Relaxed surfaces of TiNb7 (Im-3m)

Miller indices refer to the conventional cell with roughly a = 6.6 Å. A slab's termination, or an adsorbate's site, needn't be the most stable one. Unless it was free, the lattice is the bulk crystal's, which may come from another functional.

A (110) slab (14 Nb and 2 Ti atoms), relaxed in RPBE with the first 8 atoms held:
16
Lattice="5.7596 0 0 -1.9337 5.4253 0 0 0 21.8157" pbc="T T F"
Nb 0.933 1.323 6.26
Nb 3.805 1.378 6.269
Nb 0.02 4.047 6.269
Nb 2.893 4.103 6.26
Nb 0 0 8.485
Nb 2.88 0 8.485
Nb -0.967 2.713 8.485
Ti 1.913 2.713 8.485
Nb 3.837 1.356 10.845
Nb -0.011 4.07 10.845
Nb 0.958 1.359 10.871
Nb 2.868 4.067 10.871
Ti 0 0 13.075
Nb 2.88 0 13.05
Nb -0.967 2.713 13.05
Nb 1.913 2.713 13.077

A (110) slab with F added as an adsorbate (1 F, 28 Nb and 4 Ti atoms), relaxed in RPBE with the first 16 atoms held:
33
Lattice="3.8259 5.4253 0 -7.6933 5.4253 0 0 0 21.8157" pbc="T T F"
Nb 0.933 1.323 6.26
Nb -1.954 1.378 6.269
Nb -5.739 4.047 6.269
Nb 0.02 4.047 6.269
Nb -2.867 4.103 6.26
Nb 2.893 4.103 6.26
Nb -1.001 6.748 6.26
Nb -3.888 6.803 6.269
Nb 0 0 8.485
Ti -3.847 2.713 8.485
Nb -0.967 2.713 8.485
Ti 1.913 2.713 8.485
Nb -4.814 5.425 8.485
Nb -1.934 5.425 8.485
Nb 0.946 5.425 8.485
Nb -2.901 8.138 8.485
Nb -5.769 4.068 10.844
Nb -0.017 4.073 10.835
Nb -3.851 6.777 10.83
Nb -1.927 1.359 10.859
Nb -2.887 4.059 10.864
Nb -6.729 6.786 10.87
Nb -0.967 6.782 10.864
Nb -4.825 9.485 10.87
Nb -5.718 8.094 13.03
Nb -3.877 2.734 13.06
Nb -0.986 2.743 13.088
Ti -7.613 5.368 13.125
Nb -4.797 5.424 13.055
Ti -1.931 5.423 13.078
Nb 0.911 5.433 13.088
Nb -2.893 8.123 13.055
F -1.198 0.845 14.459

A (110) slab with F added as an adsorbate (1 F, 28 Nb and 4 Ti atoms), relaxed in RPBE with the first 16 atoms held:
33
Lattice="3.8259 5.4253 0 -7.6933 5.4253 0 0 0 21.8157" pbc="T T F"
Nb 0.933 1.323 6.26
Nb -1.954 1.378 6.269
Nb -5.739 4.047 6.269
Nb 0.02 4.047 6.269
Nb -2.867 4.103 6.26
Nb 2.893 4.103 6.26
Nb -1.001 6.748 6.26
Nb -3.888 6.803 6.269
Nb 0 0 8.485
Ti -3.847 2.713 8.485
Nb -0.967 2.713 8.485
Ti 1.913 2.713 8.485
Nb -4.814 5.425 8.485
Nb -1.934 5.425 8.485
Nb 0.946 5.425 8.485
Nb -2.901 8.138 8.485
Nb 0.947 1.343 10.832
Nb 1.897 6.782 10.835
Nb -1.942 9.489 10.835
Nb -2.89 4.069 10.881
Nb -0.001 4.068 10.851
Nb 2.869 4.068 10.875
Nb -3.861 6.79 10.851
Nb -0.973 6.788 10.853
Nb -0.937 2.698 13.015
Nb -4.837 5.449 13.015
Nb 0.901 5.483 13.049
Nb -2.831 8.115 13.049
Ti 0.004 0.005 13.14
Nb 1.913 2.712 13.128
Ti -1.918 5.447 13.07
Nb -0.023 8.134 13.084
F 2.944 4.175 14.511

A (110) slab with F added as an adsorbate (1 F, 28 Nb and 4 Ti atoms), relaxed in RPBE with the first 16 atoms held:
33
Lattice="3.8259 5.4253 0 -7.6933 5.4253 0 0 0 21.8157" pbc="T T F"
Nb 0.933 1.323 6.26
Nb -1.954 1.378 6.269
Nb -5.739 4.047 6.269
Nb 0.02 4.047 6.269
Nb -2.867 4.103 6.26
Nb 2.893 4.103 6.26
Nb -1.001 6.748 6.26
Nb -3.888 6.803 6.269
Nb 0 0 8.485
Ti -3.847 2.713 8.485
Nb -0.967 2.713 8.485
Ti 1.913 2.713 8.485
Nb -4.814 5.425 8.485
Nb -1.934 5.425 8.485
Nb 0.946 5.425 8.485
Nb -2.901 8.138 8.485
Nb -5.773 4.071 10.835
Nb 0 4.062 10.817
Nb -1.925 1.357 10.874
Nb 0.949 1.362 10.861
Nb -2.893 4.071 10.858
Nb 2.861 4.074 10.861
Nb -3.856 6.781 10.851
Nb -0.98 6.783 10.858
Ti -7.665 5.406 13.025
Ti -1.929 5.422 13.007
Nb -0.927 2.72 13.119
Nb 1.89 2.729 13.083
Nb -3.924 2.767 13.091
Nb -4.814 5.416 13.056
Nb 0.952 5.385 13.119
Nb -2.892 8.142 13.056
F -2.433 1.716 14.509

A (110) slab with F added as an adsorbate (1 F, 28 Nb and 4 Ti atoms), relaxed in RPBE with the first 16 atoms held:
33
Lattice="3.8259 5.4253 0 -7.6933 5.4253 0 0 0 21.8157" pbc="T T F"
Nb 0.933 1.323 6.26
Nb -1.954 1.378 6.269
Nb -5.739 4.047 6.269
Nb 0.02 4.047 6.269
Nb -2.867 4.103 6.26
Nb 2.893 4.103 6.26
Nb -1.001 6.748 6.26
Nb -3.888 6.803 6.269
Nb 0 0 8.485
Ti -3.847 2.713 8.485
Nb -0.967 2.713 8.485
Ti 1.913 2.713 8.485
Nb -4.814 5.425 8.485
Nb -1.934 5.425 8.485
Nb 0.946 5.425 8.485
Nb -2.901 8.138 8.485
Nb -1.929 1.36 10.849
Nb -5.766 4.066 10.848
Nb -0.016 4.073 10.825
Nb -3.853 6.778 10.823
Nb 0.966 1.369 10.893
Nb -2.895 4.064 10.868
Nb 2.861 4.056 10.893
Nb -0.974 6.788 10.868
Nb -0.989 2.726 13.019
Nb -4.798 5.413 13.02
Nb 0.926 5.442 13.019
Nb -5.778 8.136 13.033
Nb -2.884 8.128 13.02
Nb -3.849 2.714 13.095
Ti -1.934 5.425 13.051
Ti -0.001 0.001 13.448
F -0.011 0.008 15.269
